Relaxed surfaces of C2MgAl2 (P-3m1)

Miller indices refer to the conventional cell with roughly a = 3.4 Å, c = 5.8 Å. A slab's termination, or an adsorbate's site, needn't be the most stable one. Unless it was free, the lattice is the bulk crystal's, which may come from another functional.

A (0001) slab (6 Al, 6 C and 3 Mg atoms), relaxed in r2SCAN:
15
Lattice="3.3727 0 0 -1.6863 2.9208 0 0 0 29.9412" pbc="T T F"
Al 0 1.947 7.181
C 1.686 0.974 7.598
Mg 0 0 9.183
C 0 1.947 10.753
Al 1.686 0.974 11.212
Al 0 1.947 12.944
C 1.686 0.974 13.406
Mg 0 0 14.971
C 0 1.947 16.535
Al 1.686 0.974 16.997
Al 0 1.947 18.729
C 1.686 0.974 19.189
Mg 0 0 20.758
C 0 1.947 22.343
Al 1.686 0.974 22.76

A (01-11) slab (12 Al, 12 C and 6 Mg atoms), relaxed in r2SCAN:
30
Lattice="3.3727 0 0 -1.6863 6.4793 0 0 0 29.0048" pbc="T T F"
Al 1.686 3.714 7.341
C 0 4.611 7.783
Mg 0 0.116 7.947
C 1.686 1.844 8.165
Al 0 2.627 8.859
Al 0 5.103 9.746
C 1.686 5.947 10.419
Mg 1.686 1.31 10.625
C 0 3.148 10.791
Al 1.686 4.007 11.421
Al 1.686 6.414 12.379
C 1.686 0.791 13.029
Mg 0 2.636 13.194
C 1.686 4.472 13.372
Al 0 5.32 14.03
Al 1.686 1.264 14.975
C 0 2.112 15.633
Mg 1.686 3.948 15.811
C 0 5.793 15.976
Al 0 0.169 16.626
Al 0 2.576 17.584
C 1.686 3.435 18.214
Mg 0 5.274 18.38
C 0 0.636 18.586
Al 1.687 1.48 19.259
Al 1.686 3.957 20.146
C 0 4.739 20.84
Mg 1.687 6.468 21.058
C 1.686 1.972 21.222
Al 0 2.87 21.663

A (10-10) slab (20 Al, 20 C and 10 Mg atoms), relaxed in r2SCAN:
50
Lattice="5.7836 0 0 0 6.7453 0 0 0 28.9241" pbc="T T F"
Mg 5.592 0 7.587
C 1.191 1.639 8.195
Al 0.379 3.375 8.152
C 1.192 5.108 8.192
Al 3.148 1.859 8.373
Al 3.15 4.889 8.369
C 3.803 0 8.918
C 4.253 3.374 8.944
Al 1.74 0 9.159
Mg 5.778 1.798 10.294
Mg 0.006 4.949 10.303
Al 3.481 3.375 10.915
Al 3.629 6.743 10.988
C 1.432 6.742 11.143
C 1.417 3.375 11.224
C 4.1 1.699 11.927
C 4.106 5.047 11.945
Al 1.96 1.696 12.1
Al 1.969 5.048 12.115
Mg 5.702 3.372 12.977
Mg 5.752 6.744 13.031
Al 3.732 1.683 13.924
Al 3.747 5.062 13.956
C 1.544 1.668 14.056
C 1.556 5.077 14.066
C 4.24 0.019 14.868
C 4.227 3.354 14.858
Al 2.052 0.004 15
Al 2.037 3.369 14.968
Mg 0.031 1.687 15.893
Mg 0.081 5.06 15.947
Al 3.814 3.384 16.809
Al 3.824 6.735 16.824
C 1.678 3.384 16.979
C 1.684 6.733 16.997
C 4.367 5.056 17.7
C 4.352 1.69 17.781
Al 2.155 1.689 17.936
Al 2.303 5.056 18.009
Mg 5.777 3.483 18.621
Mg 0.006 6.634 18.631
Al 4.044 1.686 19.765
C 1.981 1.686 20.006
C 1.53 5.058 19.98
Al 2.634 3.543 20.555
Al 2.635 6.573 20.551
C 4.593 0.047 20.73
C 4.592 3.323 20.732
Al 5.405 5.057 20.772
Mg 0.192 1.686 21.337

A (12-33) slab (22 Al, 22 C and 11 Mg atoms), relaxed in r2SCAN:
55
Lattice="6.6951 0 0 0.8495 8.8827 0 0 0 25.0789" pbc="T T F"
Al 4.011 6.793 7.22
C 4.557 4.98 7.351
Mg 6.686 6.164 7.747
C 2.159 6.88 8.172
C 5.305 7.929 8.19
Al 4.042 0.928 8.298
Al 2.885 4.994 8.375
Mg 0.091 0.094 8.713
Al 5.223 3.975 8.827
C 5.388 2.058 9.203
C 2.251 1.108 9.252
Al 3.389 8.027 9.337
Mg 0.964 2.943 9.768
Al 5.761 7.171 10.047
C 6.219 5.19 10.088
C 2.908 4.192 10.186
Al 3.512 2.314 10.275
Mg 1.649 6.186 10.602
Al 5.786 1.355 11.049
Al 4.304 5.302 11.103
C 3.914 7.284 11.122
C 7.041 8.295 11.081
Mg 1.729 0.543 11.652
Al 6.641 4.477 11.918
C 3.916 1.558 12.099
C 0.35 2.525 12.093
Al 5.138 8.469 12.19
Mg 2.548 3.598 12.539
Al 0.808 7.609 12.889
C 4.747 4.67 12.986
C 1.181 5.638 12.979
Al 5.152 2.719 13.161
Mg 3.368 6.653 13.427
Al 0.793 1.894 13.976
Al 6.007 5.841 14.03
C 5.601 7.784 13.998
C 2.033 8.795 13.957
Mg 3.448 1.01 14.477
Al 1.585 4.882 14.804
C 2.189 3.004 14.893
Al 6.031 0.024 15.032
C 5.573 2.006 14.991
Mg 4.133 4.253 15.311
Al 2.557 8.052 15.742
C 2.846 6.088 15.827
C 6.404 5.138 15.876
Al 6.569 3.221 16.252
Mg 5.006 7.101 16.366
Al 2.212 2.202 16.704
Al 1.055 6.267 16.781
C 2.938 0.316 16.907
C 7.337 8.15 16.889
Mg 5.106 1.032 17.332
C 0.54 2.216 17.728
Al 1.086 0.403 17.859

A (11-22) slab (16 Al, 16 C and 8 Mg atoms), relaxed in r2SCAN:
40
Lattice="5.8416 0 0 0 6.6951 0 0 0 25.8553" pbc="T T F"
C 2.24 1.24 7.3
Al 4.057 1.772 7.461
Mg 3.329 5.802 7.877
Al 2.088 2.918 8.304
C 3.971 3.627 8.433
Al 1.039 0.594 8.625
C 4.952 0.464 8.675
Mg 5.745 4.881 9.421
Al 4.96 2.333 9.73
C 0.993 2.922 9.963
C 1.971 6.272 10.078
Al 3.899 0.056 10.35
Mg 2.907 4.132 10.703
Al 1.913 1.531 11.072
C 3.884 1.92 11.388
C 4.875 5.481 11.546
Al 0.984 5.883 11.775
Mg 0.034 3.312 12.265
Al 4.877 0.701 12.637
C 0.981 1.097 12.809
C 1.94 4.648 13.047
Al 3.886 5.044 13.218
Mg 2.887 2.433 13.591
Al 1.937 6.557 14.081
C 3.887 0.264 14.31
C 4.879 3.825 14.467
Al 1.008 4.214 14.784
Mg 0.014 1.613 15.152
Al 4.864 5.689 15.505
C 0.95 6.168 15.777
C 1.928 2.823 15.892
Al 3.803 3.411 16.125
Mg 3.017 0.864 16.435
Al 1.881 5.151 17.231
C 3.81 5.281 17.181
C 4.791 2.118 17.423
Al 0.833 2.827 17.551
Mg 5.434 6.638 17.979
Al 4.706 3.973 18.394
C 0.681 4.505 18.555

A (21-33) slab (22 Al, 22 C and 11 Mg atoms), relaxed in r2SCAN:
55
Lattice="6.6951 0 0 -0.8495 8.8827 0 0 0 25.5395" pbc="T T F"
C 0.339 6.728 7.307
Al 0.883 4.98 7.777
Mg 4.905 5.751 8.053
C 0.286 1.142 8.341
Al 2.014 7.087 8.257
Al -0.37 8.151 8.316
C 2.75 5.264 8.707
Mg 4.956 0.386 9.209
Al 1.98 1.268 9.246
C 6.271 4.386 9.168
Al -0.17 2.533 9.534
C 2.095 8.483 9.681
Mg 4.003 3.663 9.985
C 5.388 7.511 10.05
Al 1.475 4.566 10.159
Al 5.868 5.68 10.622
C 1.991 2.709 10.666
Mg 3.274 6.695 10.825
Al 0.659 7.767 10.949
C 5.409 1.785 11.035
C 1.081 5.885 11.616
Al 5.031 8.778 11.587
Mg 3.305 0.964 11.873
Al 0.686 1.985 12.005
C 4.616 4.92 12.006
C 1.089 0.095 12.523
Al 5.035 3.037 12.521
Mg 2.448 4.076 12.77
Al -0.14 5.114 13.019
C 3.806 8.056 13.016
C 0.279 3.232 13.533
Al 4.209 6.166 13.535
Mg 1.59 7.187 13.667
C 3.815 2.267 13.924
Al 5.71 8.256 13.953
C -0.514 6.367 14.505
Al 4.236 0.385 14.59
Mg 1.621 1.457 14.715
Al 5.723 2.471 14.918
C 2.905 5.443 14.874
Al 3.421 3.586 15.381
C 6.202 0.641 15.49
Mg 0.892 4.489 15.555
C 1.95 8.551 15.859
Al 5.066 5.618 16.005
Al 2.916 6.884 16.294
Mg -0.06 7.765 16.331
C 5.319 3.766 16.372
C 2.145 2.888 16.832
Al 5.265 0.001 17.223
C 4.61 7.01 17.199
Al 2.881 1.064 17.283
Mg -0.009 2.4 17.486
Al 4.012 3.171 17.763
C 4.556 1.423 18.233
